Relaxed structures: Fm-3m Pt(100) on P63/m Si3N4(10-10)

9 cells of Pt(100) on 3 of Si3N4(10-10), with [011] along [1-213]; the film is strained by −0.2% and −4.9% in the plane and +3.9% along its normal. The learned potential PET-MAD placed the film on the substrate, for up to three pairs of terminations. DFT then relaxed up to 6 Å on each side of the interface, with the rest of the substrate held and the rest of the film rigid, and the same atoms of each slab alone.

The interface (N72Pt54Si54), relaxed in r2SCAN+rVV10:
180
Lattice="2.9027 7.5971 0 -8.7082 0 0 0 0 43.2" pbc="T T F"
N -6.529 3.792 6.558
N -3.626 3.792 6.558
N -0.723 3.792 6.558
N -3.63 6.566 6.676
N -0.727 6.566 6.676
N 2.175 6.566 6.676
Si -5.082 7.366 6.737
Si -2.179 7.366 6.737
Si 0.724 7.366 6.737
N -7.983 1.39 6.859
N -5.08 1.39 6.859
N -2.178 1.39 6.859
Si -6.531 2.332 7.264
Si -3.629 2.332 7.264
Si -0.726 2.332 7.264
Si -6.53 5.009 7.632
Si -3.628 5.009 7.632
Si -0.725 5.009 7.632
N -5.079 5.274 8.587
N -2.177 5.274 8.587
N 0.726 5.274 8.587
N -6.531 2.349 9.021
N -3.628 2.349 9.021
N -0.725 2.349 9.021
Si -5.079 2.409 9.963
Si -2.177 2.409 9.963
Si 0.726 2.409 9.963
Si -5.081 5.399 10.323
Si -2.179 5.399 10.323
Si 0.724 5.399 10.323
N -3.63 6.233 10.766
N -0.728 6.233 10.766
N 2.175 6.233 10.766
N -7.983 1.015 10.982
N -5.08 1.015 10.982
N -2.177 1.015 10.982
N -5.08 3.803 10.988
N -2.177 3.803 10.988
N 0.725 3.803 10.988
Si -6.531 0.215 11.474
Si -3.628 0.215 11.474
Si -0.726 0.215 11.474
Si -5.08 3.583 12.71
Si -2.177 3.583 12.71
Si 0.726 3.583 12.71
N -6.531 0 13.189
N -3.628 0 13.189
N -0.726 0 13.189
N -6.531 2.776 13.209
N -3.628 2.776 13.209
N -0.726 2.776 13.209
N -5.08 5.169 13.41
N -2.177 5.169 13.41
N 0.726 5.169 13.41
Si -3.628 6.005 13.86
Si -0.726 6.005 13.86
Si 2.177 6.005 13.86
Si -6.531 1.377 14.232
Si -3.628 1.377 14.232
Si -0.726 1.377 14.232
N -7.982 1.406 15.181
N -5.08 1.406 15.181
N -2.177 1.406 15.181
N -3.628 6.191 15.583
N -0.726 6.191 15.583
N 2.177 6.191 15.583
Si -5.08 6.22 16.531
Si -2.177 6.22 16.531
Si 0.726 6.22 16.531
Si -7.982 1.592 16.904
Si -5.08 1.592 16.904
Si -2.177 1.592 16.904
N -6.531 2.428 17.353
N -3.628 2.428 17.353
N -0.726 2.428 17.353
N -7.982 0 17.575
N -5.08 0 17.575
N -2.177 0 17.575
N -5.08 4.821 17.554
N -2.177 4.821 17.554
N 0.726 4.821 17.554
Si -6.531 4.014 18.054
Si -3.628 4.014 18.054
Si -0.726 4.014 18.054
Si -5.08 7.382 19.289
Si -2.177 7.382 19.289
Si 0.726 7.382 19.289
N -6.528 3.828 19.768
N -3.626 3.83 19.767
N -0.726 3.829 19.767
N -3.626 6.583 19.829
N -0.727 6.583 19.829
N 2.178 6.583 19.824
N -7.971 1.395 19.913
N -5.068 1.395 19.902
N -2.167 1.394 19.911
Si -6.515 2.213 20.373
Si -3.619 2.215 20.372
Si -0.715 2.216 20.372
Si -6.528 5.179 20.857
Si -3.624 5.176 20.864
Si -0.729 5.177 20.863
N -5.077 5.202 21.836
N 0.726 5.2 21.83
N -2.178 5.184 21.854
N -6.493 2.365 22.071
N -3.613 2.38 22.069
N -0.704 2.385 22.072
Si -5.048 2.281 23.019
Si -2.161 2.268 22.998
Si 0.757 2.272 22.99
N -7.932 0.666 23.637
N -2.161 0.659 23.624
Si -5.072 5.128 23.583
Si -2.181 5.079 23.613
Si 0.727 5.109 23.573
N -5.021 0.702 23.744
N 0.763 3.523 24.138
N 2.176 5.968 24.116
N -5.061 3.547 24.157
N -2.18 3.485 24.185
N -0.733 5.912 24.172
N -3.621 5.956 24.167
Si -6.497 0.11 24.444
Si -0.699 0.121 24.368
Si -3.571 0.075 24.45
Pt -2.385 3.127 26.217
Pt -5.079 3.296 26.183
Pt 0.962 3.319 26.158
Pt 2.128 5.879 26.313
Pt -0.441 1.07 26.414
Pt -0.788 5.367 26.395
Pt -3.633 5.699 26.405
Pt -6.343 0.927 26.56
Pt -3.06 0.368 26.654
Pt -4.075 2.067 28.446
Pt -6.628 2.845 28.513
Pt -0.48 3.658 28.45
Pt -2.099 7.034 28.453
Pt -3.01 4.488 28.645
Pt -5.566 5.298 28.613
Pt 0.575 6.181 28.628
Pt -7.688 0.221 28.692
Pt -1.541 1.202 28.794
Pt -3.298 0.309 30.636
Pt -5.816 1.139 30.567
Pt 0.337 2.018 30.619
Pt -4.841 3.639 30.631
Pt 1.31 4.489 30.623
Pt -1.238 5.361 30.59
Pt -2.266 2.865 30.697
Pt -3.821 6.191 30.66
Pt 2.245 7.027 30.687
Pt -7.565 0.295 32.672
Pt -1.437 1.139 32.672
Pt -4.018 1.984 32.672
Pt -6.598 2.828 32.672
Pt -0.47 3.672 32.672
Pt -3.05 4.516 32.672
Pt -5.63 5.36 32.672
Pt 0.498 6.204 32.672
Pt -2.082 7.048 32.672
Pt -3.214 0.294 34.71
Pt -5.794 1.139 34.71
Pt 0.334 1.983 34.71
Pt -2.246 2.827 34.71
Pt -4.826 3.671 34.71
Pt 1.302 4.515 34.71
Pt -1.279 5.359 34.71
Pt -3.859 6.203 34.71
Pt 2.269 7.047 34.71
Pt -7.568 0.295 36.7
Pt -1.44 1.139 36.7
Pt -4.02 1.983 36.7
Pt -6.601 2.827 36.7
Pt -0.472 3.671 36.7
Pt -3.053 4.515 36.7
Pt -5.633 5.359 36.7
Pt 0.495 6.204 36.7
Pt -2.085 7.048 36.7

The strained slab of Fm-3m Pt(100) alone (Pt54), relaxed in r2SCAN+rVV10:
54
Lattice="2.9027 7.5971 0 -8.7082 0 0 0 0 24" pbc="T T F"
Pt -3.021 0.299 6.958
Pt -5.602 1.141 6.958
Pt 0.526 1.986 6.959
Pt -2.054 2.831 6.958
Pt -4.634 3.674 6.958
Pt 1.493 4.519 6.958
Pt -1.086 5.364 6.958
Pt -3.667 6.207 6.958
Pt 2.462 7.051 6.958
Pt -7.375 0.298 8.955
Pt -1.247 1.143 8.955
Pt -3.827 1.987 8.954
Pt -6.408 2.83 8.954
Pt -0.28 3.675 8.955
Pt -2.86 4.519 8.954
Pt -5.44 5.362 8.953
Pt 0.688 6.207 8.954
Pt -1.892 7.051 8.955
Pt -3.019 0.299 10.985
Pt -5.599 1.143 10.985
Pt 0.528 1.987 10.985
Pt -2.052 2.832 10.985
Pt -4.632 3.675 10.984
Pt 1.496 4.519 10.984
Pt -1.084 5.364 10.985
Pt -3.664 6.207 10.985
Pt 2.464 7.051 10.985
Pt -7.372 0.299 13.014
Pt -1.244 1.143 13.014
Pt -3.824 1.987 13.014
Pt -6.404 2.832 13.014
Pt -0.276 3.676 13.014
Pt -2.857 4.52 13.014
Pt -5.437 5.364 13.014
Pt 0.691 6.208 13.014
Pt -1.889 7.052 13.014
Pt -3.02 0.298 15.052
Pt -5.601 1.142 15.052
Pt 0.527 1.987 15.052
Pt -2.053 2.831 15.052
Pt -4.633 3.675 15.052
Pt 1.495 4.519 15.052
Pt -1.085 5.363 15.052
Pt -3.665 6.207 15.052
Pt 2.463 7.051 15.052
Pt -7.375 0.299 17.043
Pt -1.247 1.143 17.043
Pt -3.827 1.987 17.043
Pt -6.407 2.831 17.043
Pt -0.279 3.675 17.043
Pt -2.859 4.519 17.043
Pt -5.439 5.363 17.043
Pt 0.688 6.207 17.043
Pt -1.892 7.051 17.043
